Relaxed structures from a DFT study of these cases:
- W on Ga's site with added H near the interface of amorphous HfO2 on amorphous InGa3Zn2O8
- W on Ga's site near the interface of amorphous HfO2 on amorphous InGa3Zn2O8

They can include metastable forms and reference structures, such as a clean host or a free molecule. Learned potentials proposed many of the starting structures, and made any amorphous part.

A periodic cell (Ga29HHf40In10O160WZn20, charge +3, net moment 1 μB), relaxed in HSE06:
261
Lattice="11 0 0 0 11 0 0 0 25.96" pbc="T T T"
O 6.355 8.396 0.006
Ga 0.899 4.938 0.166
O 0.639 1.439 0.471
Ga 1.847 9.398 0.564
O 4.411 10.961 0.646
O 4.562 5.772 0.754
O 0.576 8.092 0.828
Zn 4.859 1.87 0.941
O 10.309 5.888 0.95
O 3.477 8.482 0.912
In 9.733 2.446 1.061
O 7.757 9.96 1.342
O 1.867 5.603 1.645
O 7.247 5.859 1.732
Zn 7.339 0.841 1.771
Zn 7.143 7.963 1.786
In 9.815 9.825 1.889
Zn 5.749 4.581 2.041
O 1.039 10.386 1.953
O 3.219 1.974 2.086
Ga 4.569 9.779 2.098
Ga 1.439 1.321 2.185
O 6.241 2.623 2.167
Zn 2.711 3.853 2.294
Ga 0.513 6.821 2.283
In 3.496 6.812 2.427
O 9.106 7.794 2.376
O 9.393 0.883 2.491
O 8.939 3.695 2.524
Ga 8.967 5.568 2.549
O 0.855 3.137 2.584
O 5.298 8.089 2.833
O 5.83 0.049 3.012
O 1.726 7.878 3.192
O 4.157 4.776 3.295
O 3.385 10.208 3.45
Zn 4.139 1.065 3.639
Zn 7.572 2.915 3.625
O 10.655 5.777 3.564
Ga 1.567 9.698 3.707
O 1.173 0.73 4.08
Ga 0.366 4.146 4.058
O 10.263 9.653 4.075
O 8.234 6.008 4.316
In 10.068 0.802 4.523
In 9.051 7.925 4.513
Ga 6.74 10.602 4.518
O 3.642 6.891 4.7
Ga 5.507 7.805 4.69
O 7.11 8.842 4.74
O 7.997 0.934 4.974
O 10.335 2.946 5.041
Ga 3.632 5.02 5.079
O 3.697 2.065 5.172
O 6.704 3.548 5.177
O 1.819 4.635 5.164
Ga 7.325 5.184 5.639
O 1.664 9.33 5.565
O 5.902 6.33 5.713
In 1.977 1.233 5.94
Ga 2.776 7.966 5.912
O 5.806 0.189 6.008
Zn 5.11 2.863 6.156
O 4.557 8.637 6.304
O 9.769 7.784 6.463
Zn 10.974 9.296 6.516
O 10.752 0.306 6.583
Ga 7.364 1.097 6.755
Ga 10.457 3.233 6.834
O 4.067 4.468 6.852
Zn 1.685 5.089 7.139
Ga 4.668 10.299 7.114
O 1.165 2.611 7.271
O 8.109 5.182 7.347
O 2.989 0.025 7.357
O 10.763 4.942 7.362
O 2.128 7.062 7.356
Zn 5.507 7.133 7.391
O 6.279 2.296 7.627
O 9.058 2.272 7.597
Ga 9.585 6.342 7.561
O 8.158 10.705 7.753
Ga 9.778 0.552 8.16
O 7.025 7.666 8.4
O 0.351 9.574 8.529
In 7.687 3.551 8.7
O 5.607 10.386 8.72
Ga 4.262 4.47 8.805
Ga 7.267 9.403 8.841
Ga 2.09 10.178 8.75
O 4.512 6.453 8.928
Zn 1.868 2.288 8.962
Ga 2.773 7.109 9.103
O 2.384 5.094 9.181
O 3.382 8.974 9.238
Zn 5.424 1.419 9.325
O 3.832 2.668 9.267
O 10.102 6.892 9.301
O 6.042 4.527 9.67
Ga 10.399 8.671 9.828
O 2.002 0.525 9.962
O 9.853 0.829 9.983
O 7.154 1.914 10.095
O 8.683 9.315 10.088
In 6.254 6.623 10.196
O 8.845 4.083 10.52
Ga 4.62 9.768 10.486
O 1.715 7.385 10.623
O 1.036 2.838 10.664
Ga 9.534 5.804 10.731
Ga 1.695 4.556 10.824
O 6.177 8.789 10.788
O 4.75 0.512 11.042
Ga 8.291 0.824 11.023
Zn 0.458 0.322 11.061
O 8.092 6.794 11.226
In 3.214 1.886 11.338
O 0.185 9.35 11.414
Zn 7.096 3.443 11.509
O 0.121 5.227 11.553
O 3.283 4.008 11.661
Ga 7.842 8.679 11.742
O 5.09 6.578 12.017
O 3.558 8.972 12.041
In 10.191 3.073 12.073
H 4.062 8.13 12.122
W 1.369 7.998 12.33
O 7.996 10.509 12.313
O 8.166 2.007 12.528
Ga 4.46 4.966 12.629
O 10.785 1.093 12.688
O 5.948 3.889 12.922
O 2.552 0.869 13.001
O 2.33 6.383 13.013
O 10.844 7.35 13.063
O 1.045 3.503 13.388
Zn 9.669 10.712 13.391
Zn 6.02 7.359 13.508
O 7.749 8.083 13.508
O 9.574 4.434 13.592
Zn 3.261 10.165 13.65
Hf 0.412 5.403 13.765
Hf 7.009 1.083 14.147
O 1.974 8.591 14.159
Hf 1.217 1.725 14.263
O 4.405 5.28 14.498
O 5.229 1.994 14.827
Zn 8.611 6.923 14.774
Hf 3.2 6.927 14.866
O 4.929 8.03 14.914
O 8.498 10.986 14.935
Hf 5.917 3.958 15.073
O 7.679 2.638 15.203
O 5.916 10.646 15.239
O 0.325 10.941 15.195
O 10.406 2.346 15.256
O 7.381 5.318 15.402
O 1.699 5.611 15.368
O 10.188 5.907 15.471
O 3.076 10.558 15.523
O 2.429 2.322 15.718
Hf 9.204 4.035 15.656
Hf 9.713 0.792 16.246
Hf 4.485 0.786 16.322
O 7.876 7.822 16.349
Hf 1.39 9.539 16.308
Hf 6.157 8.953 16.454
O 2.568 7.734 16.665
O 10.883 8.08 16.747
O 0.065 4.037 17.028
O 5.531 4.095 17.027
Hf 0.685 6.21 17.044
Hf 1.911 3.119 17.436
O 8.514 4.429 17.543
O 6.003 1.294 17.642
O 5.423 7.35 17.571
O 10.281 10.386 17.596
Hf 6.886 5.783 17.741
O 4.832 9.929 17.703
O 9.404 1.853 17.932
Hf 9.119 8.54 17.853
O 7.506 9.842 17.881
O 3.563 1.964 18.004
O 2.25 5.032 18.033
O 2.181 10.145 17.966
Hf 3.635 8.218 18.465
O 0.995 1.742 18.556
Hf 5.391 2.968 18.794
O 8.226 6.926 18.779
Hf 10.028 3.709 18.855
O 10.757 5.821 18.859
O 1.658 7.663 19.089
Hf 6.534 0.124 19.3
Hf 10.194 0.507 19.329
Hf 2.764 0.521 19.433
O 6.097 4.928 19.361
O 10.122 8.482 19.626
O 3.84 6.591 19.703
O 7.007 2.207 19.82
Hf 1.798 5.76 19.948
O 4.731 1.005 20.044
O 3.425 9.546 20.098
O 0.796 3.951 20.205
O 8.835 4.575 20.174
O 8.458 10.89 20.161
O 0.865 10.839 20.27
O 4.295 3.514 20.426
O 9.935 2.181 20.489
Hf 9.474 6.522 20.466
Hf 0.919 8.83 20.625
O 6.234 9.832 20.949
O 2.426 1.719 21.132
Hf 4.78 5.41 21.145
O 0.418 6.819 21.314
Hf 7.693 3.341 21.357
O 8.134 7.733 21.383
Hf 0.63 2.433 21.562
O 2.692 5.635 21.748
Hf 4.456 9.11 21.884
Hf 8.159 9.68 21.853
Hf 4.291 2.085 22.012
O 6.658 4.962 21.962
O 5.357 7.241 22.035
O 10.324 9.536 21.983
O 2.354 8.473 22.122
O 9.134 5.654 22.42
O 4.268 0.028 22.535
O 6.298 2.208 22.516
O 4.282 4.026 22.893
O 8.76 2.863 22.995
Hf 7.272 6.711 22.954
Hf 1.704 6.815 23.097
O 0.548 3.567 23.167
O 0.47 1.022 23.261
O 7.262 8.747 23.518
O 8.721 10.813 23.525
Hf 10.716 10.23 23.791
Hf 9.681 4.457 23.932
O 0.408 8.278 23.989
O 4.309 8.972 24.03
O 3.217 1.784 24.056
Hf 7.163 2.224 24.425
O 3.165 6.387 24.417
O 0.36 5.858 24.509
O 5.846 5.989 24.488
Hf 3.973 10.916 24.565
O 6.123 0.355 24.672
Hf 1.319 2.229 24.715
O 8.578 6.533 24.691
Hf 4.197 4.514 24.775
O 1.95 10.402 25.004
O 8.093 3.932 25.129
Hf 7.541 9.998 25.177
O 5.482 3.046 25.404
Hf 10.244 7.423 25.398
Hf 4.687 7.499 25.365
O 9.645 9.448 25.518
O 10.73 3.552 25.559
O 2.389 3.87 25.552
Zn 7.27 5.52 25.821
O 8.234 1.282 25.919

A periodic cell (Ga29HHf40In10O160WZn20, charge +3, net moment 1 μB), relaxed in HSE06:
261
Lattice="11 0 0 0 11 0 0 0 25.96" pbc="T T T"
O 6.37 8.383 0.008
Ga 0.911 4.924 0.176
O 0.651 1.421 0.454
Ga 1.861 9.376 0.557
O 4.417 10.95 0.65
O 4.57 5.76 0.76
O 0.615 8.05 0.818
Zn 4.864 1.859 0.946
O 3.493 8.467 0.92
O 10.315 5.866 0.958
In 9.738 2.441 1.052
O 7.757 9.952 1.349
O 1.875 5.588 1.662
O 7.259 5.85 1.732
Zn 7.342 0.833 1.771
Zn 7.156 7.951 1.784
In 9.825 9.823 1.873
O 1.045 10.367 1.936
Zn 5.763 4.568 2.041
O 3.227 1.966 2.092
Ga 4.583 9.766 2.101
Ga 1.446 1.31 2.169
O 6.248 2.608 2.172
Zn 2.722 3.843 2.306
Ga 0.515 6.808 2.291
In 3.502 6.806 2.429
O 9.129 7.795 2.364
O 9.414 0.87 2.472
O 8.934 3.671 2.531
Ga 8.97 5.539 2.549
O 0.853 3.127 2.561
O 5.315 8.077 2.839
O 5.832 0.036 3.023
O 1.718 7.866 3.214
O 4.176 4.769 3.299
O 3.389 10.186 3.445
Zn 4.131 1.044 3.644
Zn 7.573 2.876 3.642
O 10.648 5.764 3.569
Ga 1.565 9.694 3.698
Ga 0.373 4.131 4.042
O 1.193 0.724 4.06
O 10.287 9.648 4.073
O 8.223 6.009 4.308
In 10.089 0.801 4.493
In 9.067 7.918 4.493
Ga 6.75 10.593 4.524
O 3.651 6.897 4.698
Ga 5.523 7.796 4.695
O 7.127 8.834 4.75
O 8.003 0.956 4.926
O 10.336 2.932 5.018
O 1.833 4.625 5.128
Ga 3.641 5.028 5.072
O 3.7 2.016 5.196
O 6.692 3.534 5.19
Ga 7.32 5.175 5.628
O 1.695 9.368 5.574
O 5.893 6.315 5.726
Ga 2.787 7.981 5.905
O 5.859 0.16 6.044
In 1.986 1.162 5.958
Zn 5.086 2.856 6.172
O 4.57 8.632 6.311
O 9.774 7.79 6.448
O 10.806 0.316 6.542
Zn 10.993 9.292 6.501
Ga 7.417 1.137 6.723
Ga 10.469 3.202 6.81
O 4.016 4.469 6.866
Zn 1.708 5.073 7.106
Ga 4.73 10.271 7.161
O 1.176 2.59 7.26
O 10.786 4.919 7.301
O 8.121 5.173 7.325
O 2.116 7.061 7.333
O 3.059 0.023 7.407
Zn 5.455 7.107 7.402
Ga 9.613 6.314 7.509
O 9.057 2.243 7.568
O 6.277 2.276 7.62
O 8.247 10.684 7.633
Ga 9.851 0.511 8.139
O 6.95 7.665 8.44
O 0.349 9.663 8.532
In 7.678 3.554 8.678
Ga 7.426 9.38 8.672
Ga 4.226 4.487 8.83
Ga 2.123 10.196 8.784
O 5.72 10.308 8.763
O 4.458 6.456 8.939
Zn 1.823 2.326 8.982
Ga 2.698 7.109 9.106
O 2.343 5.135 9.249
O 10.08 6.857 9.232
Zn 5.415 1.424 9.307
O 3.804 2.68 9.273
O 3.416 8.971 9.252
O 6.023 4.519 9.638
Ga 10.569 8.586 9.849
O 1.98 0.553 9.985
O 9.833 0.836 9.951
O 8.742 9.241 9.999
O 7.128 1.945 10.079
In 6.21 6.601 10.213
O 1.421 7.654 10.409
O 8.819 4.077 10.499
Ga 4.667 9.742 10.473
O 0.942 2.874 10.646
Ga 9.514 5.794 10.658
Ga 1.649 4.552 10.884
O 4.748 0.494 10.999
Ga 8.271 0.86 10.977
Zn 0.416 0.362 11.054
O 6.031 8.687 11.119
O 8.088 6.787 11.169
In 3.226 1.875 11.324
Zn 7.083 3.462 11.504
O 0.087 9.399 11.548
O 0.083 5.309 11.55
Ga 7.882 8.683 11.639
O 3.24 3.978 11.692
O 5.127 6.402 11.997
O 3.126 9.22 12.007
In 10.146 3.108 12.096
W 1.602 8.244 12.243
O 7.986 10.509 12.202
O 8.178 2.012 12.508
O 10.796 1.139 12.693
Ga 4.489 4.859 12.65
O 2.191 6.522 12.914
O 5.915 3.709 12.96
O 2.574 1.019 13.055
O 10.864 7.451 13.123
H 10.031 7.928 13.124
Zn 5.908 7.668 13.211
Zn 9.622 10.769 13.281
O 0.972 3.588 13.363
O 7.823 8.087 13.423
O 9.491 4.502 13.586
Zn 3.184 10.308 13.714
Hf 0.334 5.475 13.758
Hf 6.985 1.149 14.145
Hf 1.19 1.828 14.284
O 1.974 8.653 14.272
O 4.329 5.248 14.486
Zn 8.418 6.829 14.749
Hf 3.189 6.981 14.825
O 4.949 8.057 14.822
O 8.521 0.046 14.861
O 5.201 1.984 14.904
Hf 5.835 3.96 15.124
O 10.344 2.381 15.225
O 7.633 2.676 15.208
O 5.978 10.646 15.244
O 0.388 0.022 15.257
O 1.658 5.688 15.305
O 7.312 5.31 15.476
O 10.134 5.909 15.49
O 3.089 10.634 15.58
O 2.339 2.499 15.724
Hf 9.175 4.043 15.671
Hf 9.732 0.784 16.22
O 7.921 7.879 16.297
Hf 1.409 9.53 16.294
Hf 4.569 0.728 16.39
Hf 6.179 8.919 16.422
O 2.627 7.72 16.66
O 10.921 8.075 16.762
O 0.069 4.026 17.042
Hf 0.681 6.192 17.028
O 5.496 4.064 17.077
Hf 1.923 3.123 17.5
O 5.446 7.32 17.538
O 8.5 4.398 17.563
O 10.257 10.369 17.59
O 6.068 1.277 17.69
O 4.855 9.902 17.678
Hf 6.868 5.745 17.779
Hf 9.13 8.527 17.845
O 9.433 1.843 17.919
O 7.5 9.805 17.905
O 3.579 1.92 17.99
O 2.255 5.06 18.01
O 2.212 10.083 17.986
Hf 3.648 8.204 18.46
O 1.018 1.677 18.565
Hf 5.4 2.926 18.835
O 8.227 6.907 18.76
Hf 10.023 3.696 18.853
O 10.762 5.813 18.864
O 1.679 7.654 19.104
Hf 6.581 0.101 19.332
Hf 10.228 0.497 19.311
Hf 2.777 0.482 19.432
O 6.11 4.888 19.403
O 10.127 8.461 19.63
O 3.859 6.566 19.699
O 7.032 2.192 19.859
Hf 1.811 5.753 19.94
O 4.753 0.998 20.048
O 3.478 9.529 20.101
O 0.845 3.912 20.15
O 8.846 4.565 20.184
O 8.495 10.875 20.175
O 0.88 10.807 20.276
O 4.277 3.498 20.436
O 9.958 2.171 20.482
Hf 9.48 6.512 20.461
Hf 0.917 8.807 20.632
O 6.261 9.824 20.977
O 2.439 1.685 21.137
Hf 4.779 5.393 21.161
O 0.423 6.793 21.32
Hf 7.703 3.341 21.377
O 8.14 7.718 21.383
Hf 0.65 2.422 21.55
O 2.698 5.622 21.747
Hf 4.474 9.096 21.89
Hf 8.19 9.665 21.866
Hf 4.297 2.068 22.021
O 6.657 4.95 21.985
O 5.367 7.227 22.042
O 10.341 9.513 22
O 2.365 8.457 22.123
O 9.137 5.636 22.421
O 4.28 0.014 22.542
O 6.302 2.202 22.532
O 4.282 4.013 22.902
O 8.767 2.849 23.009
Hf 7.285 6.699 22.958
Hf 1.713 6.801 23.1
O 0.555 3.56 23.152
O 0.486 1.011 23.255
O 7.288 8.732 23.529
O 8.747 10.797 23.54
Hf 10.743 10.219 23.802
Hf 9.69 4.448 23.937
O 0.418 8.26 23.996
O 4.322 8.959 24.038
O 3.227 1.77 24.062
Hf 7.169 2.214 24.434
O 3.177 6.375 24.419
O 0.372 5.842 24.516
O 5.858 5.975 24.495
Hf 3.983 10.901 24.568
O 6.134 0.34 24.677
Hf 1.327 2.225 24.705
O 8.594 6.509 24.693
Hf 4.205 4.503 24.783
O 1.958 10.377 24.996
O 8.111 3.912 25.149
Hf 7.556 9.99 25.183
O 5.49 3.036 25.414
Hf 10.257 7.407 25.406
Hf 4.702 7.485 25.368
O 9.667 9.436 25.539
O 10.745 3.539 25.556
O 2.398 3.861 25.557
Zn 7.281 5.505 25.822
O 8.242 1.263 25.922

A periodic cell (Ga29HHf40In10O160WZn20, charge +2), relaxed in HSE06:
261
Lattice="11 0 0 0 11 0 0 0 25.96" pbc="T T T"
Ga 0.909 4.915 0.149
O 0.644 1.423 0.468
Ga 1.852 9.371 0.554
O 4.422 10.942 0.636
O 4.568 5.755 0.746
O 0.609 8.041 0.795
Zn 4.857 1.854 0.934
O 10.312 5.862 0.936
O 3.486 8.462 0.899
In 9.733 2.42 1.043
O 7.746 9.945 1.334
O 1.877 5.571 1.629
O 7.253 5.839 1.719
Zn 7.33 0.824 1.767
Zn 7.145 7.941 1.781
In 9.805 9.815 1.886
O 1.024 10.355 1.933
Zn 5.752 4.564 2.035
O 3.22 1.952 2.081
O 6.25 2.604 2.143
Ga 4.577 9.76 2.089
Ga 1.438 1.301 2.186
Zn 2.713 3.831 2.309
Ga 0.525 6.79 2.265
In 3.504 6.791 2.423
O 9.114 7.78 2.352
O 9.38 0.871 2.491
O 8.945 3.675 2.496
Ga 8.978 5.545 2.53
O 0.864 3.118 2.596
O 5.303 8.075 2.822
O 5.826 0.034 3.02
O 1.733 7.851 3.172
O 4.163 4.76 3.289
O 3.372 10.18 3.422
O 10.666 5.756 3.549
Zn 4.121 1.028 3.641
Zn 7.583 2.909 3.603
Ga 1.55 9.67 3.691
O 1.169 0.706 4.064
Ga 0.376 4.132 4.071
O 10.272 9.63 4.058
O 8.246 5.982 4.288
In 10.067 0.794 4.524
In 9.058 7.899 4.497
Ga 6.744 10.594 4.528
O 3.663 6.881 4.694
Ga 5.513 7.804 4.686
O 7.124 8.831 4.707
O 8.011 0.895 5.011
O 10.318 2.947 5.038
O 6.69 3.545 5.124
Ga 3.659 5.007 5.083
O 3.691 1.997 5.189
O 1.836 4.639 5.16
O 1.663 9.307 5.543
Ga 7.334 5.16 5.617
O 5.955 6.354 5.711
Ga 2.8 7.964 5.911
O 5.82 0.153 6.029
In 1.964 1.167 5.955
Zn 5.138 2.795 6.139
O 4.577 8.621 6.308
O 9.784 7.754 6.439
Zn 10.969 9.282 6.494
O 10.749 0.295 6.556
Ga 7.395 1.023 6.811
Ga 10.449 3.205 6.842
O 4.165 4.436 6.797
Zn 1.66 5.088 7.121
Ga 4.67 10.279 7.137
O 1.165 2.593 7.236
O 8.105 5.168 7.323
O 2.112 7.076 7.345
O 10.744 4.927 7.361
Zn 5.64 7.152 7.401
O 2.966 10.948 7.363
O 9.085 2.224 7.628
O 6.308 2.26 7.613
Ga 9.569 6.335 7.566
O 8.175 10.659 7.844
Ga 9.821 0.487 8.202
O 7.131 7.676 8.46
O 0.245 9.652 8.513
In 7.692 3.526 8.696
O 5.581 10.353 8.739
Ga 4.324 4.446 8.752
Ga 2.041 10.171 8.787
Zn 1.882 2.37 8.94
O 4.584 6.451 8.871
O 2.432 5.007 9.033
Ga 2.858 7.064 9.048
Ga 7.225 9.409 9.011
O 3.866 2.647 9.224
O 10.104 6.92 9.301
O 3.293 8.936 9.301
Zn 5.42 1.367 9.358
O 6.069 4.534 9.633
Ga 10.352 8.688 9.834
O 1.934 0.576 9.919
O 9.848 0.815 10.036
O 7.137 1.923 10.102
In 6.331 6.621 10.227
O 8.694 9.407 10.255
O 8.82 4.145 10.476
O 1.061 2.929 10.637
Ga 4.53 9.692 10.607
O 1.983 6.94 10.708
Ga 1.728 4.693 10.76
Ga 9.516 5.846 10.761
O 6.159 8.787 10.811
O 4.641 0.476 11.012
Zn 0.462 0.307 11.084
Ga 8.259 0.835 11.068
O 0.643 9.163 11.155
In 3.179 1.926 11.3
O 8.149 6.889 11.323
Zn 7.151 3.451 11.518
O 0.088 5.202 11.539
O 3.28 4.035 11.604
O 5.141 6.451 11.942
In 10.239 3.07 12.02
Ga 7.898 8.841 11.959
O 3.297 9.075 12.066
W 1.693 7.965 12.251
O 7.432 10.725 12.326
O 8.333 2.087 12.479
Ga 4.48 4.907 12.618
O 10.83 1.039 12.71
H 9.623 9.203 12.685
O 5.934 3.777 12.91
O 0.107 7.374 12.925
O 2.58 0.97 13.02
O 2.437 6.341 13.017
Zn 5.795 7.497 13.339
O 1.027 3.534 13.391
Zn 9.932 10.499 13.534
O 9.567 4.465 13.572
O 7.532 8.12 13.631
Zn 3.252 10.253 13.636
Hf 0.374 5.44 13.731
Hf 7.033 0.955 14.048
O 2.011 8.544 14.154
Hf 1.204 1.767 14.251
O 4.418 5.225 14.493
Zn 8.464 6.867 14.742
O 5.234 1.919 14.811
Hf 3.222 6.872 14.89
O 4.886 8.027 14.926
O 8.529 10.945 14.879
Hf 5.929 3.865 15.043
O 7.7 2.596 15.146
O 5.945 10.598 15.242
O 0.312 10.913 15.193
O 10.4 2.334 15.257
O 1.661 5.608 15.343
O 7.37 5.259 15.395
O 10.151 5.933 15.441
O 3.07 10.56 15.515
Hf 9.183 4.017 15.604
O 2.409 2.349 15.719
Hf 9.672 0.788 16.224
Hf 4.526 0.744 16.309
Hf 1.406 9.509 16.284
O 7.844 7.713 16.408
Hf 6.156 8.895 16.427
O 2.554 7.704 16.674
O 10.878 8.076 16.752
O 0.064 4.029 17.015
O 5.546 4.049 17.01
Hf 0.654 6.19 17.012
Hf 1.912 3.107 17.439
O 8.524 4.417 17.523
O 6.02 1.264 17.643
O 5.394 7.307 17.552
O 10.233 10.379 17.585
Hf 6.896 5.762 17.701
O 4.836 9.888 17.68
O 9.389 1.842 17.928
Hf 9.111 8.51 17.854
O 7.498 9.805 17.867
O 3.566 1.935 17.994
O 2.244 5.03 18.014
O 2.175 10.119 17.953
Hf 3.633 8.196 18.45
O 0.988 1.721 18.553
Hf 5.398 2.947 18.776
Hf 10.019 3.69 18.825
O 8.215 6.896 18.8
O 10.756 5.81 18.852
O 1.66 7.658 19.102
Hf 6.541 0.095 19.289
Hf 10.194 0.492 19.308
O 6.09 4.91 19.34
Hf 2.766 0.497 19.415
O 10.114 8.461 19.624
O 3.838 6.572 19.693
O 7.009 2.185 19.817
Hf 1.794 5.748 19.928
O 4.736 0.977 20.037
O 3.437 9.531 20.087
O 0.802 3.93 20.185
O 8.835 4.548 20.16
O 8.459 10.867 20.153
O 0.864 10.816 20.256
O 4.294 3.488 20.409
O 9.931 2.163 20.484
Hf 9.47 6.494 20.455
Hf 0.911 8.812 20.622
O 6.238 9.804 20.943
O 2.428 1.692 21.12
Hf 4.787 5.385 21.114
Hf 7.704 3.314 21.346
O 0.414 6.797 21.312
O 8.144 7.712 21.388
Hf 0.632 2.417 21.539
O 2.692 5.613 21.731
Hf 8.162 9.658 21.846
O 6.66 4.937 21.946
Hf 4.458 9.086 21.87
Hf 4.297 2.058 21.991
O 5.36 7.215 22.023
O 10.322 9.521 21.979
O 2.356 8.453 22.114
O 9.129 5.618 22.409
O 4.272 0.003 22.526
O 6.302 2.183 22.507
O 4.283 3.998 22.876
Hf 7.271 6.684 22.943
O 8.76 2.835 22.993
Hf 1.706 6.791 23.08
O 0.546 3.541 23.152
O 0.472 0.998 23.252
O 7.262 8.724 23.513
O 8.723 10.789 23.523
Hf 10.717 10.21 23.785
Hf 9.682 4.432 23.923
O 3.217 1.757 24.046
O 0.404 8.256 23.975
O 4.312 8.949 24.022
Hf 7.164 2.2 24.415
O 3.169 6.364 24.403
O 0.363 5.834 24.494
O 5.849 5.962 24.476
Hf 3.977 10.892 24.555
O 6.126 0.33 24.66
Hf 1.321 2.204 24.701
O 8.582 6.505 24.678
Hf 4.2 4.49 24.753
O 1.953 10.381 24.997
O 8.096 3.906 25.125
Hf 7.542 9.975 25.17
O 5.481 3.022 25.389
Hf 10.248 7.401 25.388
Hf 4.69 7.475 25.357
O 10.736 3.528 25.547
O 2.392 3.849 25.525
O 9.65 9.426 25.52
Zn 7.272 5.497 25.81
O 8.238 1.255 25.907
O 6.362 8.368 25.956
